Relaxed structures from a DFT study of interstitial H in amorphous In-Ga-Zn oxide (In:Ga:Zn = 2:1:1)

They can include metastable forms and reference structures, such as a clean host or a free molecule. Learned potentials proposed many of the starting structures, and made any amorphous part.

A periodic cell (Ga18HIn36O99Zn18, charge +1), relaxed in HSE06:
172
Lattice="13.1901 0 0 0 13.1901 0 0 0 13.1901" pbc="T T T"
O 6.437 4.126 0.003
O 2.011 1.447 0.077
O 13.075 12.983 0.06
O 4.378 6.567 0.242
In 7.028 2.166 0.267
O 1.302 10.377 0.332
O 10.861 1.558 0.408
O 2.836 4.343 0.48
Ga 9.261 4.862 0.527
O 10.185 11.457 0.488
In 5.719 11.605 0.605
O 11.089 4.922 0.698
In 9.859 9.422 0.686
Zn 4.742 4.527 0.831
O 4.793 2.324 1.05
Zn 7.109 7.343 0.981
O 0.092 3.272 1.143
O 11.841 8.844 1.111
O 4.243 10.146 1.076
Ga 1.927 2.97 1.177
H 10.081 12.076 1.262
O 8.595 3.294 1.362
O 1.988 7.177 1.441
Zn 12.348 1.59 1.639
In 3.877 8.171 1.583
In 0.607 11.872 1.705
O 8.276 5.901 1.778
Zn 9.719 1.831 2.018
O 8.525 8.569 1.961
O 4.493 12.869 2.035
O 7.149 1.039 2.098
O 7.156 11.299 2.118
Ga 5.324 1.267 2.436
O 5.838 7.912 2.494
In 11.945 4.566 2.569
O 9.789 13.067 2.613
O 5.468 4.67 2.829
O 13.137 0.372 2.906
O 2.436 2.528 2.866
Zn 6.922 9.537 2.858
O 12.279 10.937 2.878
Ga 7.986 12.757 2.863
O 11.17 2.7 3.046
In 7.505 4.299 3.009
Ga 12.076 9.125 2.979
O 2.025 11.33 3.035
In 1.683 6.735 3.446
In 9.149 7.036 3.366
Ga 3.605 12.111 3.437
O 3.148 8.299 3.548
O 0.475 4.998 3.646
O 10.801 5.878 3.734
O 0.009 7.993 3.836
Zn 1.362 1.353 3.968
In 3.813 3.625 3.961
In 5.269 6.532 3.963
O 10.517 8.605 4.002
In 11.462 12.607 3.967
O 5.189 1.997 4.062
O 4.721 10.854 4.229
O 8.314 2.933 4.299
O 3.382 5.637 4.283
O 7.442 6.162 4.482
O 2.739 0.042 4.729
O 7.408 9.743 4.734
O 7.592 12.952 4.66
Zn 10.236 2.768 4.794
Zn 1.328 11.662 4.837
Ga 3.731 9.386 4.862
Zn 9.351 9.729 5.112
In 11.867 7.096 5.213
O 10.351 11.322 5.316
O 10.703 0.899 5.402
In 6.785 1.95 5.37
O 0.63 2.165 5.538
In 6.23 11.514 5.543
In 0.324 4.173 5.574
O 4.862 7.968 5.551
O 2.371 10.268 5.726
O 12.923 12.275 5.654
O 3.211 3.005 5.884
O 11.493 3.705 5.986
O 6.021 3.826 6.219
In 9.195 12.906 6.223
O 0.269 6.115 6.295
O 5.342 0.137 6.354
Zn 12.404 1.185 6.379
Zn 7.39 5.282 6.392
In 6.865 8.595 6.403
In 3.372 0.93 6.56
O 10.447 6.485 6.623
O 12.114 8.748 6.795
In 11.906 10.843 6.811
O 7.887 1.287 7.025
O 8.867 9.099 6.972
O 5.493 10.1 7.015
Ga 4.393 3.759 7.084
O 8.807 4.156 7.053
Ga 10.541 4.744 7.147
O 7.69 11.726 7.166
O 6.568 6.833 7.422
In 4.217 7.235 7.415
Zn 0.51 7.604 7.523
In 2.15 10.545 7.7
Zn 10.257 7.949 7.797
O 2.341 8.28 7.775
O 3.901 5.285 7.968
O 10.431 11.981 7.957
O 2.494 12.749 7.968
In 6.469 0.004 8.099
O 4.336 2.197 8.097
O 12.659 1.162 8.279
O 0.167 10.951 8.412
In 8.239 2.733 8.497
In 8.78 10.505 8.591
Zn 0.638 12.982 8.813
O 11.246 4.478 8.859
O 9.972 1.719 9.004
In 5.294 10.112 9.097
O 4.625 8.174 9.209
Zn 7.099 7.293 9.304
O 10.579 9.349 9.305
Ga 10.069 13.142 9.355
In 11.867 2.579 9.534
O 9.066 7.046 9.471
O 3.104 10.453 9.522
O 6.669 1.45 9.608
O 0.382 7.934 9.555
O 7.251 9.376 9.593
O 5.438 12.13 9.605
Zn 12.533 9.696 9.713
Ga 4.944 2.208 9.823
O 8.079 4.25 9.787
O 8.495 12.272 9.765
Zn 4.207 5.353 9.904
In 2.579 8.332 10.014
In 3.289 12.477 10.162
In 9.871 5.181 10.347
O 5.105 3.821 10.556
O 5.903 6.454 10.633
Ga 10.03 8.138 10.629
O 1.244 12.873 10.65
O 3.807 1.2 10.798
O 10.91 0.193 10.995
O 3.106 6.508 10.955
O 11.227 6.799 11.036
Ga 13.034 6.82 10.98
In 7.1 12.972 11.15
O 13.12 2.298 11.252
O 10.687 3.329 11.311
In 6.861 4.763 11.332
Zn 7.383 9.467 11.612
O 0.46 5.26 11.707
O 12.232 10.107 11.651
O 3.584 8.951 11.817
Ga 4.881 7.477 11.875
Ga 0.821 0.87 11.959
O 8.325 1.378 12.005
Ga 10.103 1.671 11.972
O 9.264 9.011 11.997
O 8.743 5.497 12.119
O 0.817 7.842 12.172
O 6.919 11.193 12.191
O 3.628 12.026 12.29
In 11.615 11.96 12.261
In 12.373 3.857 12.525
O 6.39 8.238 12.678
O 5.953 0.401 12.793
In 2.159 6.124 12.841
In 3.949 0.932 12.859
Ga 3.058 10.389 12.862
Ga 13.181 9.188 13.008

A periodic cell (Ga18HIn36O99Zn18, charge +1), relaxed in r2SCAN:
172
Lattice="13.1901 0 0 0 13.1901 0 0 0 13.1901" pbc="T T T"
O 1.926 1.454 0.049
O 13.02 12.92 0.018
O 6.431 4.126 0.133
In 7.001 2.104 0.186
O 11.001 1.775 0.317
O 4.207 6.576 0.275
O 1.256 10.252 0.36
O 10.279 11.344 0.394
Ga 9.297 4.877 0.529
Ga 0.478 8.566 0.458
In 10.104 9.275 0.525
O 2.775 4.384 0.589
In 5.704 11.643 0.615
O 11.105 4.985 0.693
Zn 4.679 4.503 0.858
Zn 7.26 7.338 0.926
O 4.69 2.334 0.999
O 4.192 10.253 1.093
Ga 1.896 2.943 1.193
O 8.661 3.212 1.21
O 0.081 3.294 1.174
H 10.124 11.942 1.161
O 1.552 7.278 1.326
O 11.967 8.621 1.254
In 4.123 8.255 1.497
Zn 12.393 1.577 1.636
In 0.511 11.793 1.664
Zn 9.812 1.819 1.926
O 8.263 5.824 1.853
O 8.665 8.523 1.873
O 4.416 12.884 2.002
O 7.049 1.123 2.101
O 7.163 11.361 2.098
Ga 5.199 1.298 2.414
O 5.974 7.918 2.48
O 9.755 13.127 2.546
In 11.96 4.578 2.567
In 7.42 4.051 2.735
O 5.458 4.678 2.831
Zn 7.115 9.554 2.76
O 13.099 0.329 2.88
O 2.422 2.464 2.869
O 12.176 10.909 2.873
Ga 7.952 12.841 2.853
O 11.175 2.699 3.037
O 1.948 11.289 3.013
Ga 12.014 9.105 3.091
O 3.152 8.3 3.345
In 1.645 6.765 3.403
In 9.11 7.017 3.438
Ga 3.538 12.077 3.395
O 0.495 4.994 3.658
O 10.796 5.864 3.745
Zn 1.31 1.298 3.944
In 5.291 6.537 3.941
O 0.029 8.031 3.937
In 11.394 12.612 3.946
In 3.736 3.646 3.98
O 5.11 2.023 4.051
O 10.486 8.579 4.09
O 3.345 5.671 4.176
O 4.657 10.829 4.186
O 8.276 2.993 4.261
O 7.541 13.01 4.649
O 2.676 0.007 4.699
Zn 10.197 2.784 4.748
O 7.386 9.81 4.663
O 7.387 6.622 4.764
Ga 3.662 9.346 4.767
Zn 1.257 11.632 4.815
Zn 9.299 9.74 5.121
In 6.745 1.98 5.328
In 11.844 7.061 5.251
O 10.284 11.337 5.291
O 10.637 0.917 5.374
O 0.591 2.106 5.519
O 4.732 7.931 5.501
In 6.184 11.462 5.524
In 0.312 4.131 5.589
O 12.867 12.267 5.638
O 2.288 10.192 5.657
O 3.117 3.036 5.915
O 11.447 3.681 5.971
O 5.937 3.906 6.1
In 6.856 8.421 6.197
In 9.136 12.927 6.239
O 5.242 0.094 6.293
O 0.228 6.062 6.338
Zn 12.34 1.151 6.354
Zn 7.327 5.313 6.443
In 3.289 0.925 6.529
O 10.346 6.455 6.59
O 12.08 8.706 6.79
In 11.843 10.806 6.794
O 8.778 9.06 6.928
O 7.79 1.321 7.017
O 5.496 9.982 6.979
Ga 4.368 3.771 7.072
O 8.723 4.145 7.057
Ga 10.474 4.719 7.125
O 7.611 11.756 7.17
O 6.449 6.817 7.488
In 4.2 7.263 7.455
Zn 0.471 7.567 7.532
In 2.1 10.486 7.653
Zn 10.163 7.907 7.773
O 2.298 8.259 7.782
O 10.386 11.979 7.913
O 2.426 12.729 7.938
O 3.87 5.273 7.988
In 6.34 0.048 8.053
O 4.415 2.183 8.062
O 12.62 1.144 8.244
O 0.116 10.914 8.391
In 8.197 2.715 8.531
In 8.682 10.47 8.55
O 11.185 4.473 8.831
Zn 0.546 12.924 8.776
O 9.924 1.667 8.982
In 5.254 10.079 9.06
O 10.484 9.331 9.191
Zn 7.074 7.302 9.313
O 4.548 8.156 9.307
O 9.03 7.035 9.45
Ga 10.061 13.086 9.362
In 11.818 2.569 9.499
O 0.304 7.883 9.509
O 3.037 10.431 9.503
O 6.639 1.423 9.645
O 7.193 9.347 9.637
O 5.377 12.118 9.574
Zn 12.463 9.658 9.695
Ga 4.915 2.204 9.837
O 8.02 4.232 9.832
O 8.511 12.192 9.799
Zn 4.25 5.334 9.886
In 2.47 8.334 10.07
In 3.202 12.46 10.111
In 9.826 5.197 10.343
Ga 10.015 8.186 10.594
O 1.128 12.809 10.627
O 3.705 1.203 10.74
O 5.064 3.787 10.662
O 5.901 6.433 10.667
O 10.957 0.158 10.975
O 3.138 6.475 10.956
Ga 12.955 6.833 10.983
O 11.157 6.802 11.054
In 7.059 12.899 11.1
O 13.097 2.298 11.207
O 10.613 3.314 11.261
In 6.838 4.753 11.413
O 11.904 9.862 11.533
O 0.362 5.253 11.727
Zn 7.286 9.398 11.653
Ga 4.787 7.444 11.835
Ga 0.736 0.841 11.928
Ga 10.123 1.609 11.932
O 3.541 8.952 11.866
O 8.354 1.245 12.028
O 0.899 7.858 12.026
O 9.109 8.811 12.021
In 11.726 11.768 12.091
O 8.696 5.538 12.161
O 6.812 11.14 12.166
O 3.503 12.045 12.248
In 12.293 3.78 12.537
O 5.888 0.398 12.731
In 3.864 0.92 12.811
In 2.097 6.063 12.78
O 6.245 8.213 12.777
Ga 2.993 10.411 12.861

A periodic cell (Ga18HIn36O99Zn18, charge +1), relaxed in HSE06:
172
Lattice="13.1901 0 0 0 13.1901 0 0 0 13.1901" pbc="T T T"
O 1.941 1.462 0.032
O 6.412 4.095 0.076
In 7.001 2.096 0.179
O 10.979 1.692 0.337
O 4.164 6.621 0.291
O 1.283 10.219 0.409
O 10.28 11.336 0.434
O 2.786 4.373 0.535
Ga 9.289 4.859 0.526
Ga 0.467 8.551 0.478
In 10.101 9.275 0.528
In 5.73 11.653 0.629
O 11.096 4.958 0.687
Zn 4.681 4.47 0.851
Zn 7.276 7.334 0.928
O 4.697 2.311 0.996
O 4.227 10.255 1.057
Ga 1.902 2.949 1.171
O 8.636 3.211 1.217
O 0.084 3.3 1.155
H 10.117 11.935 1.194
O 1.446 7.2 1.332
O 11.951 8.642 1.262
In 4.189 8.283 1.51
Zn 12.38 1.611 1.664
In 0.513 11.788 1.669
Zn 9.796 1.805 1.925
O 8.274 5.811 1.861
O 8.68 8.509 1.874
O 4.448 12.877 2.028
O 7.068 1.102 2.084
O 7.176 11.353 2.104
Ga 5.227 1.292 2.41
O 5.995 7.911 2.499
In 11.95 4.6 2.557
O 9.76 13.111 2.572
In 7.431 4.053 2.752
O 5.48 4.677 2.822
Zn 7.152 9.55 2.773
O 13.095 0.332 2.877
O 2.419 2.493 2.856
O 12.202 10.905 2.895
Ga 7.959 12.83 2.864
O 11.156 2.729 3.019
O 1.96 11.329 3.011
Ga 12.012 9.103 3.102
O 3.143 8.306 3.312
In 1.638 6.761 3.385
In 9.114 7.011 3.438
Ga 3.548 12.096 3.415
O 0.467 5.01 3.658
O 10.801 5.883 3.745
Zn 1.317 1.318 3.945
In 5.296 6.526 3.937
O 0.024 8.025 3.943
O 5.148 2.042 4.033
In 3.742 3.637 3.976
In 11.407 12.603 3.954
O 3.354 5.664 4.13
O 10.477 8.579 4.091
O 4.65 10.836 4.206
O 8.266 2.992 4.269
O 2.686 0.027 4.71
Zn 10.198 2.773 4.743
Ga 3.648 9.344 4.746
O 7.394 9.807 4.674
O 7.54 12.998 4.653
O 7.385 6.62 4.755
Zn 1.266 11.638 4.816
Zn 9.309 9.739 5.147
In 6.748 1.989 5.345
In 11.839 7.077 5.261
O 10.293 11.339 5.302
O 10.64 0.907 5.372
O 0.562 2.154 5.489
O 4.713 7.926 5.485
In 6.191 11.457 5.529
In 0.256 4.156 5.575
O 12.869 12.263 5.638
O 2.295 10.196 5.66
O 3.148 3.006 5.895
O 11.418 3.687 5.98
O 5.936 3.894 6.12
In 6.849 8.421 6.189
In 9.141 12.922 6.229
O 5.265 0.087 6.311
O 0.204 6.064 6.346
Zn 12.344 1.175 6.352
In 3.324 0.912 6.537
Zn 7.311 5.311 6.456
O 10.366 6.455 6.61
O 12.076 8.73 6.786
In 11.846 10.822 6.801
O 8.759 9.057 6.941
O 7.803 1.318 7.015
O 5.523 9.977 6.97
Ga 4.356 3.767 7.071
O 8.712 4.156 7.089
Ga 10.462 4.721 7.144
O 7.628 11.753 7.162
In 4.186 7.266 7.431
O 6.44 6.83 7.474
Zn 0.462 7.577 7.535
In 2.088 10.491 7.649
Zn 10.137 7.904 7.785
O 2.294 8.265 7.775
O 10.381 11.978 7.921
O 2.439 12.728 7.922
O 3.863 5.284 7.963
In 6.373 0.026 8.058
O 4.387 2.187 8.062
O 12.631 1.173 8.242
O 0.118 10.923 8.385
In 8.211 2.704 8.535
In 8.674 10.467 8.553
O 11.167 4.453 8.849
Zn 0.57 12.951 8.76
O 9.927 1.661 9.003
In 5.253 10.075 9.037
O 10.459 9.322 9.205
Zn 7.049 7.318 9.31
O 4.546 8.156 9.266
Ga 10.046 13.08 9.367
In 11.814 2.562 9.511
O 9.008 7.02 9.469
O 0.319 7.901 9.521
O 3.051 10.437 9.473
O 6.638 1.413 9.625
O 7.182 9.359 9.645
O 5.386 12.103 9.56
Zn 12.452 9.671 9.702
Ga 4.92 2.201 9.82
O 8.486 12.198 9.781
O 8.043 4.191 9.861
Zn 4.223 5.348 9.875
In 2.487 8.339 10.047
In 3.217 12.455 10.106
In 9.822 5.187 10.357
O 5.075 3.802 10.596
Ga 9.994 8.172 10.599
O 1.167 12.85 10.599
O 3.747 1.185 10.741
O 5.885 6.447 10.679
O 10.928 0.143 10.985
O 3.127 6.491 10.96
O 11.159 6.801 11.029
Ga 12.958 6.849 10.984
In 7.059 12.898 11.105
O 13.08 2.285 11.219
O 10.624 3.31 11.29
In 6.827 4.76 11.384
O 11.893 9.904 11.531
O 0.363 5.263 11.715
Zn 7.281 9.406 11.669
Ga 4.768 7.45 11.85
O 3.546 8.972 11.828
Ga 0.748 0.834 11.925
Ga 10.118 1.606 11.943
O 8.345 1.249 12.023
O 0.886 7.862 12.043
O 9.112 8.806 12.034
In 11.692 11.784 12.122
O 8.686 5.525 12.165
O 6.836 11.156 12.186
O 3.476 12.045 12.241
In 12.314 3.794 12.524
O 5.888 0.388 12.734
In 3.869 0.906 12.803
In 2.086 6.072 12.784
O 6.237 8.207 12.79
Ga 2.995 10.406 12.856
O 13.06 12.875 13.185

A periodic cell (Ga18HIn36O99Zn18, charge +1), relaxed in r2SCAN:
172
Lattice="13.1901 0 0 0 13.1901 0 0 0 13.1901" pbc="T T T"
O 12.949 12.88 0.036
O 1.935 1.323 0.128
O 6.486 4.088 0.149
In 7.03 2.068 0.205
O 9.84 11.314 0.21
O 11.038 1.788 0.333
O 4.409 6.498 0.251
O 1.306 10.345 0.315
O 2.845 4.264 0.422
Ga 9.321 4.889 0.533
In 5.749 11.577 0.608
O 11.136 4.986 0.688
In 9.873 9.256 0.655
Zn 4.716 4.501 0.823
O 4.748 2.286 1.008
Zn 7.096 7.315 0.986
O 11.868 8.819 1.097
O 4.259 10.14 1.099
Ga 1.95 2.908 1.176
O 8.704 3.215 1.214
O 0.138 3.3 1.179
O 1.986 7.14 1.424
In 3.893 8.136 1.563
Zn 12.413 1.618 1.687
In 0.587 11.851 1.679
O 8.254 5.83 1.838
Zn 9.834 1.832 1.955
O 8.501 8.508 1.966
O 4.452 12.842 2.004
O 7.093 1.099 2.117
O 7.151 11.342 2.163
Ga 5.245 1.251 2.429
O 5.846 7.902 2.494
In 11.982 4.6 2.567
O 9.774 0.038 2.687
In 7.43 4.046 2.712
O 5.466 4.664 2.845
Zn 6.925 9.545 2.838
O 12.215 10.943 2.824
O 13.152 0.357 2.901
O 2.467 2.481 2.873
Ga 8 12.816 2.871
O 11.223 2.72 3.049
Ga 12.063 9.129 2.976
O 1.996 11.271 3.02
Ga 3.591 12.047 3.415
In 1.689 6.735 3.454
In 9.094 7.007 3.451
O 3.144 8.291 3.525
O 0.506 4.99 3.669
O 10.794 5.873 3.736
O 0.014 8.006 3.828
In 11.423 12.623 3.937
Zn 1.365 1.319 3.963
In 3.795 3.618 4.011
In 5.279 6.522 3.984
O 10.515 8.605 3.995
O 5.154 1.98 4.065
O 4.715 10.807 4.213
O 8.314 3.02 4.256
O 3.378 5.624 4.307
O 2.72 0 4.701
O 7.422 9.794 4.698
O 7.567 13.002 4.675
Zn 10.234 2.773 4.754
O 7.402 6.617 4.776
Zn 1.305 11.635 4.818
Ga 3.723 9.35 4.873
Zn 9.348 9.74 5.08
In 11.868 7.091 5.204
In 6.806 1.986 5.314
O 10.327 11.339 5.295
O 10.69 0.926 5.42
O 0.64 2.118 5.545
In 6.242 11.461 5.549
In 0.333 4.142 5.593
O 4.807 7.923 5.565
O 12.912 12.273 5.631
O 2.343 10.237 5.71
O 3.187 2.981 5.947
O 11.482 3.696 5.962
O 5.984 3.887 6.119
In 6.92 8.408 6.234
In 9.175 12.928 6.24
O 5.256 0.041 6.327
O 0.268 6.101 6.3
Zn 12.403 1.133 6.371
Zn 7.368 5.3 6.44
In 3.327 0.895 6.546
O 10.408 6.473 6.584
O 12.119 8.72 6.788
In 11.894 10.824 6.786
O 8.862 9.078 6.936
O 7.814 1.322 7.018
O 5.555 9.987 6.984
Ga 4.426 3.729 7.106
O 8.776 4.154 7.063
Ga 10.523 4.734 7.12
O 7.664 11.773 7.218
O 6.509 6.793 7.504
In 4.25 7.195 7.469
Zn 0.519 7.572 7.524
In 2.14 10.5 7.695
Zn 10.255 7.935 7.764
O 2.349 8.244 7.788
O 10.437 11.961 7.926
O 3.917 5.222 8.034
O 2.481 12.726 7.983
In 6.357 0.059 8.067
O 4.498 2.139 8.098
O 12.669 1.112 8.269
O 0.154 10.918 8.412
In 8.241 2.712 8.517
In 8.752 10.472 8.562
O 11.244 4.458 8.821
Zn 0.615 12.925 8.843
O 9.975 1.668 8.962
In 5.309 10.059 9.046
Zn 7.097 7.274 9.332
O 4.617 8.132 9.293
O 10.571 9.314 9.282
O 9.061 6.994 9.417
Ga 10.112 13.095 9.353
In 11.878 2.557 9.505
O 0.361 7.882 9.533
O 3.115 10.417 9.518
O 7.253 9.345 9.639
O 5.48 12.081 9.636
O 6.704 1.399 9.669
Zn 12.521 9.642 9.687
O 8.053 4.197 9.846
Ga 4.977 2.183 9.878
O 8.626 12.142 9.877
Zn 4.25 5.297 9.951
In 2.553 8.297 10.045
In 3.288 12.437 10.15
In 9.865 5.151 10.327
Ga 10.024 8.084 10.585
O 5.113 3.766 10.695
O 5.928 6.41 10.673
O 1.234 12.788 10.673
O 3.775 1.177 10.783
O 10.989 0.194 10.978
O 3.129 6.458 10.974
O 11.219 6.749 11.02
Ga 13.024 6.754 10.962
In 7.125 12.892 11.109
O 13.135 2.252 11.236
O 10.676 3.315 11.251
In 6.879 4.742 11.433
Zn 7.374 9.431 11.625
O 12.203 10.009 11.628
O 0.441 5.197 11.704
Ga 4.864 7.441 11.871
O 3.558 8.902 11.862
Ga 0.736 0.778 11.971
O 8.399 1.241 12.045
Ga 10.152 1.651 11.951
O 9.195 8.795 11.999
O 8.749 5.521 12.142
O 0.839 7.8 12.125
In 11.488 11.842 12.229
O 3.687 11.966 12.271
O 7.226 11.193 12.361
In 12.349 3.768 12.548
O 5.938 0.34 12.737
O 6.334 8.264 12.718
In 2.136 6.061 12.834
In 3.902 0.871 12.851
Ga 3.065 10.36 12.881
Ga 0.015 9.141 12.98
H 8.938 11.431 12.997

A periodic cell (Ga18HIn36O99Zn18, charge +1), relaxed in HSE06:
172
Lattice="13.1901 0 0 0 13.1901 0 0 0 13.1901" pbc="T T T"
O 12.995 12.863 0.032
O 1.96 1.35 0.103
O 6.47 4.063 0.088
In 7.024 2.064 0.203
O 9.846 11.292 0.218
O 4.41 6.515 0.251
O 1.316 10.341 0.34
O 10.987 1.664 0.357
O 2.844 4.28 0.423
Ga 9.301 4.869 0.529
In 9.871 9.242 0.648
In 5.76 11.575 0.618
O 11.119 4.95 0.683
Zn 4.724 4.5 0.809
O 4.759 2.268 1.006
Zn 7.083 7.314 0.989
O 11.855 8.843 1.105
O 4.279 10.123 1.069
Ga 1.948 2.919 1.163
O 8.674 3.211 1.227
O 0.129 3.291 1.156
O 2.01 7.13 1.427
In 3.891 8.139 1.574
Zn 12.392 1.629 1.694
In 0.589 11.851 1.697
O 8.254 5.816 1.843
Zn 9.806 1.808 1.961
O 8.509 8.491 1.956
O 4.476 12.833 2.029
O 7.112 1.074 2.099
O 7.155 11.329 2.163
Ga 5.273 1.243 2.423
O 5.836 7.897 2.499
In 11.958 4.607 2.559
O 9.772 0.016 2.727
In 7.443 4.047 2.74
O 5.49 4.661 2.843
Zn 6.944 9.532 2.843
O 12.235 10.941 2.846
O 13.146 0.36 2.904
O 2.46 2.505 2.862
Ga 8 12.797 2.881
O 11.198 2.736 3.032
Ga 12.054 9.129 2.984
O 2.007 11.31 3.029
In 1.683 6.736 3.438
In 9.092 7.004 3.442
Ga 3.598 12.07 3.44
O 3.125 8.303 3.523
O 0.475 5.011 3.653
O 10.79 5.89 3.728
O 0.003 7.996 3.821
In 11.434 12.615 3.95
Zn 1.371 1.337 3.969
O 5.188 1.995 4.047
In 3.805 3.61 3.994
In 5.282 6.518 3.978
O 10.505 8.603 3.994
O 4.704 10.821 4.242
O 8.303 3.009 4.269
O 3.388 5.619 4.255
O 2.731 0.021 4.721
O 7.424 9.787 4.703
O 7.561 12.986 4.678
Zn 10.236 2.76 4.754
O 7.4 6.619 4.763
Zn 1.318 11.645 4.834
Ga 3.712 9.353 4.869
Zn 9.353 9.74 5.097
In 11.866 7.098 5.203
In 6.803 1.986 5.335
O 10.339 11.336 5.309
O 10.695 0.915 5.425
O 0.616 2.166 5.521
In 0.29 4.169 5.571
O 4.795 7.92 5.557
In 6.245 11.457 5.554
O 12.912 12.271 5.639
O 2.349 10.244 5.729
O 3.214 2.962 5.917
O 11.462 3.711 5.962
O 5.987 3.87 6.146
In 6.916 8.409 6.226
In 9.18 12.92 6.223
O 0.259 6.109 6.294
O 5.285 0.042 6.357
Zn 12.412 1.155 6.373
Zn 7.354 5.296 6.452
In 3.365 0.892 6.562
O 10.437 6.472 6.6
O 12.117 8.74 6.787
In 11.899 10.837 6.799
O 8.851 9.072 6.944
O 7.834 1.313 7.016
O 5.58 9.982 6.983
Ga 4.407 3.734 7.097
O 8.771 4.163 7.087
Ga 10.515 4.736 7.135
O 7.685 11.76 7.197
O 6.505 6.808 7.491
In 4.248 7.207 7.456
Zn 0.516 7.583 7.527
In 2.134 10.51 7.704
Zn 10.254 7.941 7.763
O 2.35 8.252 7.791
O 10.432 11.953 7.941
O 3.907 5.242 8.005
O 2.495 12.727 7.977
In 6.41 0.023 8.077
O 4.441 2.159 8.096
O 12.683 1.141 8.271
O 0.158 10.925 8.414
In 8.254 2.701 8.514
In 8.751 10.467 8.559
O 11.226 4.434 8.835
Zn 0.637 12.951 8.833
O 9.975 1.661 8.989
In 5.316 10.06 9.032
Zn 7.087 7.286 9.327
O 4.622 8.14 9.267
O 10.563 9.306 9.294
O 9.05 6.976 9.427
Ga 10.089 13.086 9.36
In 11.87 2.547 9.518
O 3.132 10.424 9.501
O 6.692 1.395 9.641
O 0.381 7.901 9.558
O 7.253 9.357 9.638
O 5.487 12.07 9.628
Zn 12.516 9.657 9.705
O 8.571 12.165 9.832
Ga 4.972 2.181 9.852
O 8.072 4.161 9.861
Zn 4.226 5.306 9.934
In 2.575 8.301 10.023
In 3.301 12.434 10.15
In 9.86 5.136 10.337
O 5.115 3.775 10.635
Ga 10.014 8.064 10.581
O 5.915 6.413 10.669
O 1.263 12.821 10.657
O 3.811 1.159 10.784
O 10.947 0.165 10.992
O 3.115 6.471 10.969
O 11.223 6.737 10.993
Ga 13.027 6.767 10.972
In 7.115 12.896 11.117
O 13.115 2.241 11.246
O 10.686 3.306 11.284
In 6.867 4.74 11.397
Zn 7.386 9.442 11.63
O 12.216 10.053 11.647
O 0.451 5.205 11.698
O 3.547 8.904 11.844
Ga 4.865 7.448 11.875
Ga 0.756 0.783 11.969
O 8.375 1.261 12.026
Ga 10.137 1.643 11.959
O 9.207 8.787 11.999
O 8.739 5.499 12.138
O 0.798 7.786 12.176
In 11.491 11.869 12.273
O 3.669 11.969 12.27
O 7.229 11.204 12.366
In 12.369 3.788 12.533
O 5.937 0.325 12.748
O 6.344 8.257 12.702
In 3.913 0.866 12.844
In 2.143 6.073 12.832
Ga 3.066 10.358 12.876
Ga 0.009 9.163 12.99
H 8.948 11.428 13.015
